Relaxed surfaces of FeN5Ti2Sr2 (Immm)

Miller indices refer to the conventional cell with roughly a = 3.8 Å, b = 3.9 Å, c = 17.6 Å. A slab's termination, or an adsorbate's site, needn't be the most stable one. Unless it was free, the lattice is the bulk crystal's, which may come from another functional.

A (105) slab (8 Fe, 40 N, 16 Sr and 16 Ti atoms), relaxed in r2SCAN:
80
Lattice="7.9148 0 0 -1.9787 12.9181 0 0 0 25.7291" pbc="T T F"
N -0.086 4.316 8.351
N 3.957 4.315 8.374
Sr 1.934 2.999 8.625
Sr 5.896 2.912 8.709
N -0.043 7.743 8.677
N 3.913 7.756 8.684
N 1.936 0.326 8.768
Ti 1.93 7.83 9.111
Ti 5.898 7.846 9.107
Sr -0.041 10.525 9.193
Sr 3.91 10.456 9.169
Ti -0.056 5.683 9.4
Ti 3.927 5.684 9.418
Fe 0.352 0.327 9.589
Fe 3.519 0.323 9.587
N 1.934 6.116 9.898
N 5.895 6.159 9.932
N 1.93 9.222 10.362
N 5.897 9.234 10.356
N 2.045 11.783 10.372
N 5.781 11.785 10.368
N -0.086 1.757 10.553
N 3.96 1.752 10.552
N -0.045 4.957 11.4
N 3.916 4.972 11.424
Sr 5.892 0.248 11.706
Ti 1.919 5.264 11.72
Ti 5.91 5.272 11.733
Sr -0.047 7.945 11.789
Sr 3.918 7.941 11.787
Fe 1.957 10.504 11.803
Fe 5.871 10.506 11.798
Sr 1.937 0.257 11.95
Ti -0.048 3.024 11.938
Ti 3.918 3.024 11.926
N 1.937 3.324 12.38
N 5.891 3.346 12.395
N 1.921 6.518 13.072
N 5.908 6.521 13.084
N 1.935 9.235 13.095
N 5.893 9.235 13.095
N 5.878 11.948 13.105
N 1.95 11.951 13.117
N -0.041 2.205 13.794
N 3.912 2.227 13.809
Sr 3.913 5.294 14.24
Ti 1.932 2.526 14.263
Ti 5.897 2.527 14.251
Fe 1.914 7.965 14.387
Fe 5.915 7.963 14.391
Sr -0.047 10.528 14.402
Sr 3.918 10.524 14.4
Ti 3.931 0.287 14.47
Ti 7.854 0.279 14.456
Sr -0.043 5.302 14.483
N 1.934 0.579 14.765
N 5.895 0.594 14.789
N 1.89 3.799 15.637
N 5.936 3.794 15.637
N 1.826 6.686 15.817
N 6.004 6.683 15.821
N 1.941 9.247 15.827
N 5.888 9.234 15.834
N 5.891 12.31 16.257
N 1.937 12.353 16.291
Fe 2.331 5.228 16.602
Fe 5.498 5.225 16.601
Ti -0.056 12.785 16.771
Ti 3.927 12.786 16.789
Sr 3.912 7.945 16.996
Sr -0.039 8.013 17.021
Ti 1.941 10.639 17.078
Ti 5.888 10.623 17.082
N 3.914 5.225 17.422
Sr -0.046 2.639 17.482
N -0.042 10.712 17.506
N 3.914 10.726 17.512
Sr 3.916 2.552 17.566
N 1.893 1.236 17.815
N 5.935 1.235 17.838

A (105) slab (8 Fe, 40 N, 16 Sr and 16 Ti atoms, net moment 2 μB), relaxed in r2SCAN with the first 34 atoms held:
80
Lattice="7.9148 0 0 -1.9787 12.9181 0 0 0 25.5952" pbc="T T F"
N 0 1.927 11.067
N 3.957 1.927 11.067
Ti 1.979 2.268 11.419
Ti 5.936 2.268 11.419
Sr 0 4.997 11.569
Sr 3.957 4.997 11.569
Fe 1.979 7.584 11.573
Fe 5.936 7.584 11.573
Sr 0 10.172 11.578
Sr 3.957 10.172 11.578
Ti 1.979 12.901 11.728
Ti 5.936 12.901 11.728
N 1.979 0.323 12.079
N 5.936 0.323 12.079
N 1.979 3.538 12.731
N 5.936 3.538 12.731
N 1.979 6.251 12.865
N 5.936 6.251 12.865
N 1.979 8.964 12.998
N 5.936 8.964 12.998
N 1.979 12.178 13.65
N 5.936 12.178 13.65
Ti 0 12.519 14.001
Ti 3.957 12.519 14.001
Sr 0 2.33 14.151
Sr 3.957 2.33 14.151
Fe 1.979 4.917 14.156
Fe 5.936 4.917 14.156
Sr 0 7.505 14.16
Sr 3.957 7.505 14.16
Ti 1.979 10.234 14.31
Ti 5.936 10.234 14.31
N 0 10.575 14.662
N 3.957 10.575 14.662
N 0.047 1.348 8.073
N 3.928 1.319 8.087
N -0.981 10.243 8.103
Sr 5.968 0.039 8.388
N -0.006 4.829 8.434
N 3.956 4.829 8.44
Sr -0.022 12.797 8.451
N 4.045 10.233 8.711
Ti 1.968 4.916 8.871
Ti 5.936 4.889 8.874
Sr -0.057 7.633 8.907
Sr 3.951 7.537 8.951
Ti 0.016 2.716 9.121
Ti 3.943 2.704 9.117
Fe 5.786 10.235 9.218
Fe 2.402 10.282 9.345
N 1.978 3.201 9.647
N 5.936 3.151 9.612
N 1.964 6.309 10.127
N 5.938 6.289 10.135
N 1.913 8.842 10.154
N 5.932 8.854 10.235
N 1.889 11.66 10.332
N 5.937 11.627 10.383
N 5.952 0.791 15.432
N 1.979 0.742 15.474
N 1.98 3.716 15.541
N 5.943 3.698 15.526
N 1.975 6.267 15.578
N 5.943 6.251 15.583
N 5.937 9.346 16.112
N 1.977 9.374 16.133
Fe 2.114 2.23 16.421
Fe 5.767 2.233 16.491
Ti -0.009 9.778 16.614
Ti 3.965 9.783 16.611
Sr 0.003 5.033 16.738
Sr 3.958 5.069 16.741
Ti 1.976 7.633 16.854
Ti 5.939 7.621 16.855
Sr 1.969 12.381 17.228
Sr 5.94 12.457 17.193
N 0 7.677 17.291
N 3.957 7.679 17.288
N -0.024 11.123 17.692
N 3.978 11.134 17.681

A (107) slab (10 Fe, 50 N, 20 Sr and 20 Ti atoms, net moment 2 μB), relaxed in r2SCAN with the first 42 atoms held:
100
Lattice="7.9148 0 0 1.9787 15.7974 0 0 0 26.9184" pbc="T T F"
N 1.979 5.112 11.348
N 5.936 5.112 11.348
Ti 3.957 14.162 11.382
Ti 7.915 14.162 11.382
N 3.957 12.136 11.716
N 7.915 12.136 11.716
N 1.979 7.766 11.923
N 5.936 7.766 11.923
Sr 3.957 1.033 11.976
Sr 7.915 1.033 11.976
Fe 1.979 3.585 12.403
Fe 5.936 3.585 12.403
Sr 3.957 6.137 12.831
Sr 7.915 6.137 12.831
N 3.957 15.201 12.884
N 7.915 15.201 12.884
N 1.979 10.831 13.091
N 5.936 10.831 13.091
Ti 1.979 8.805 13.425
Ti 5.936 8.805 13.425
N 1.979 2.058 13.459
N 5.936 2.058 13.459
Ti 3.957 11.109 13.493
Ti 7.915 11.109 13.493
N 3.957 9.083 13.827
N 7.915 9.083 13.827
N 1.979 4.713 14.035
N 5.936 4.713 14.035
Sr 1.979 13.777 14.088
Sr 5.936 13.777 14.088
Fe 1.979 0.532 14.515
Fe 5.936 0.532 14.515
Sr 3.957 3.084 14.942
Sr 7.915 3.084 14.942
N 3.957 12.148 14.995
N 7.915 12.148 14.995
N 1.979 7.778 15.203
N 5.936 7.778 15.203
Ti 1.979 5.752 15.536
Ti 5.936 5.752 15.536
N 3.957 14.803 15.571
N 7.915 14.803 15.571
N 5.937 13.767 7.95
N 1.977 13.766 7.953
Sr 3.958 12.397 8.226
Sr 7.914 12.393 8.223
Fe 1.984 9.412 8.541
Fe 5.931 9.412 8.541
N 3.959 1.374 8.851
N 7.913 1.373 8.851
N 1.981 7.793 9.182
N 5.934 7.792 9.181
Ti 1.978 14.972 9.19
Ti 5.936 14.971 9.187
Ti 1.979 1.369 9.288
Ti 5.936 1.37 9.292
N 1.979 10.816 9.688
N 5.936 10.816 9.688
N 3.957 15.332 9.743
N 7.915 15.334 9.747
Sr 3.956 3.935 9.842
Sr 7.916 3.935 9.842
Fe 1.979 6.675 10.538
Fe 5.936 6.676 10.536
N 1.978 2.56 10.739
N 5.936 2.562 10.745
Sr 3.957 9.137 10.722
Sr 7.915 9.134 10.715
N 1.978 13.869 11.003
N 5.937 13.867 10.996
Ti 1.98 11.889 11.278
Ti 5.936 11.89 11.276
Ti 3.95 8.038 15.666
Ti 7.929 8.026 15.662
N 3.957 5.994 15.914
N 7.916 5.992 15.911
N 5.953 1.55 16.137
N 1.968 1.559 16.139
Fe 4.444 13.304 16.314
Fe 7.784 13.312 16.428
Sr 5.987 10.58 16.451
Sr 1.969 10.737 16.546
N 6.082 13.158 16.955
Sr 7.903 0.022 17.086
Sr 3.966 0.151 17.085
N 3.949 9.096 17.114
N 7.949 9.074 17.116
N 1.977 4.558 17.168
N 5.939 4.56 17.167
N 8.975 13.119 17.48
Ti 1.97 2.724 17.614
Ti 5.948 2.73 17.615
Ti 3.956 4.926 17.725
Ti 7.918 4.932 17.727
N 3.963 2.712 18.045
N 7.913 2.717 18.06
Sr 1.979 7.548 18.613
Sr 5.934 7.53 18.635
N 3.956 6.151 18.943
N 7.916 6.158 18.944
